Relaxed crystal structures

Sr3CaMn3TiO12 (Pma2), relaxed in HSE06:
{"group": "Pma2", "cell": {"a": 7.58, "b": 7.567, "c": 7.609}, "sites": [["Sr", "2c", 0.25, 0.2474, 0.0009], ["Sr", "2c", 0.25, 0.2472, 0.4939], ["Sr", "2c", 0.25, 0.752, 0], ["Ca", "2c", 0.25, 0.7547, 0.4917], ["Mn", "2a", 0, 0, 0.2487], ["Mn", "2a", 0, 0, 0.7452], ["Mn", "2b", 0, 0.5, 0.2481], ["Ti", "2b", 0, 0.5, 0.7441], ["O", "2a", 0, 0, 0.4964], ["O", "2a", 0, 0, 0.9983], ["O", "2b", 0, 0.5, 0.0019], ["O", "2b", 0, 0.5, 0.4923], ["O", "2c", 0.25, 0.5262, 0.7413], ["O", "2c", 0.25, 0.4839, 0.2482], ["O", "2c", 0.25, 0.9693, 0.7401], ["O", "2c", 0.25, 1.0149, 0.2488], ["O", "4d", -0.0246, 0.755, 0.7472], ["O", "4d", 0.0196, 0.7508, 0.2529]]}

Ca3Mo2O7 (Cmc21), relaxed in HSE06:
{"group": "Cmc2_1", "cell": {"a": 19.291, "b": 5.515, "c": 5.665}, "sites": [["Ca", "4a", 0, 0.2333, 0], ["Ca", "8b", 0.188, 0.2398, 0.1037], ["Mo", "8b", 0.1004, 0.2528, 0.5528], ["O", "4a", 0, 0.3333, 0.5747], ["O", "8b", 0.0815, 0.0462, 0.2565], ["O", "8b", 0.1177, 0.4541, 0.8443], ["O", "8b", 0.1995, 0.1679, 0.52]]}

CaNiGe2O6 (C2/c), relaxed in HSE06:
{"group": "C2/c", "cell": {"a": 10.13, "b": 8.966, "c": 5.422, "beta": 105.55}, "sites": [["Ca", "4e", 0, 0.2004, 0.25], ["Ni", "4e", 0, 0.5884, 0.25], ["Ge", "8f", 0.2147, 0.0979, 0.7779], ["O", "8f", 0.1085, 0.4105, 0.1322], ["O", "8f", 0.1364, 0.2624, 0.661], ["O", "8f", 0.1413, 0.0294, 0.0199]]}

CaLaFeSnO6 (Pc), relaxed in HSE06:
{"group": "Pc", "cell": {"a": 5.534, "b": 5.652, "c": 9.628, "beta": 124.9}, "sites": [["Ca", "2a", 0, 0.2014, 0], ["La", "2a", 0.4766, 0.2924, 0.4996], ["Fe", "2a", 0.2378, 0.2487, 0.7508], ["Sn", "2a", 0.7361, 0.249, 0.2489], ["O", "2a", 0.0781, 0.0389, 0.2965], ["O", "2a", 0.3908, 0.4574, 0.2007], ["O", "2a", 0.4808, 0.0435, 0.7034], ["O", "2a", 0.5788, 0.2759, 0.9975], ["O", "2a", 0.9033, 0.22, 0.5019], ["O", "2a", 0.9926, 0.4545, 0.7984]]}

Ca2TaMoO6 (P21/m), relaxed in HSE06:
{"group": "P2_1/m", "cell": {"a": 5.473, "b": 7.848, "c": 5.658, "beta": 90.07}, "sites": [["Ca", "2e", 0.0079, 0.25, 0.5428], ["Ca", "2e", 0.4887, 0.25, 0.0617], ["Ta", "2a", 0, 0, 0], ["Mo", "2d", 0.5, 0, 0.5], ["O", "2e", 0.5993, 0.25, 0.4619], ["O", "2e", 0.9092, 0.25, 0.9698], ["O", "4f", 0.1904, 0.0486, 0.2867], ["O", "4f", 0.2906, 0.047, 0.8075]]}

Ca2TaMoO6 (P21/c), relaxed in HSE06:
{"group": "P2_1/n", "cell": {"a": 5.479, "b": 5.652, "c": 7.844, "beta": 89.77}, "sites": [["Ca", "4e", 0.988, 0.0508, 0.2479], ["Mo", "2c", 0, 0.5, 0], ["Ta", "2b", 0.5, 0, 0], ["O", "4e", 0.0949, 0.466, 0.2572], ["O", "4e", 0.6928, 0.2882, 0.0528], ["O", "4e", 0.7076, 0.3047, 0.4539]]}

Ca5MnO6 (C2/m), relaxed in HSE06:
{"group": "C2/m", "cell": {"a": 17.372, "b": 3.352, "c": 5.803, "beta": 109.44}, "sites": [["Ca", "2a", 0, 0, 0], ["Ca", "4i", 0.1646, 0, 0.8295], ["Ca", "4i", 0.3349, 0, 0.6658], ["Mn", "2d", 0, 0.5, 0.5], ["O", "4i", 0.0793, 0, 0.4195], ["O", "4i", 0.249, 0, 0.2521], ["O", "4i", 0.4182, 0, 0.0906]]}

Ca5MnO6 (C2/m), relaxed in HSE06:
{"group": "C2/m", "cell": {"a": 5.802, "b": 10.055, "c": 5.796, "beta": 109.43}, "sites": [["Mn", "2b", 0, 0.5, 0], ["Ca", "4g", 0, 0.167, 0], ["Ca", "2c", 0, 0, 0.5], ["Ca", "4h", 0, 0.3355, 0.5], ["O", "4i", 0.2562, 0, 0.2444], ["O", "8j", 0.2455, 0.337, 0.2473]]}

Ca2CrTaO6 (P21/c), relaxed in HSE06:
{"group": "P2_1/n", "cell": {"a": 5.403, "b": 5.508, "c": 7.695, "beta": 89.82}, "sites": [["Ca", "4e", 0.9903, 0.0436, 0.2487], ["Cr", "2c", 0, 0.5, 0], ["Ta", "2b", 0.5, 0, 0], ["O", "4e", 0.0817, 0.477, 0.2503], ["O", "4e", 0.7065, 0.2904, 0.0438], ["O", "4e", 0.7075, 0.2923, 0.4585]]}
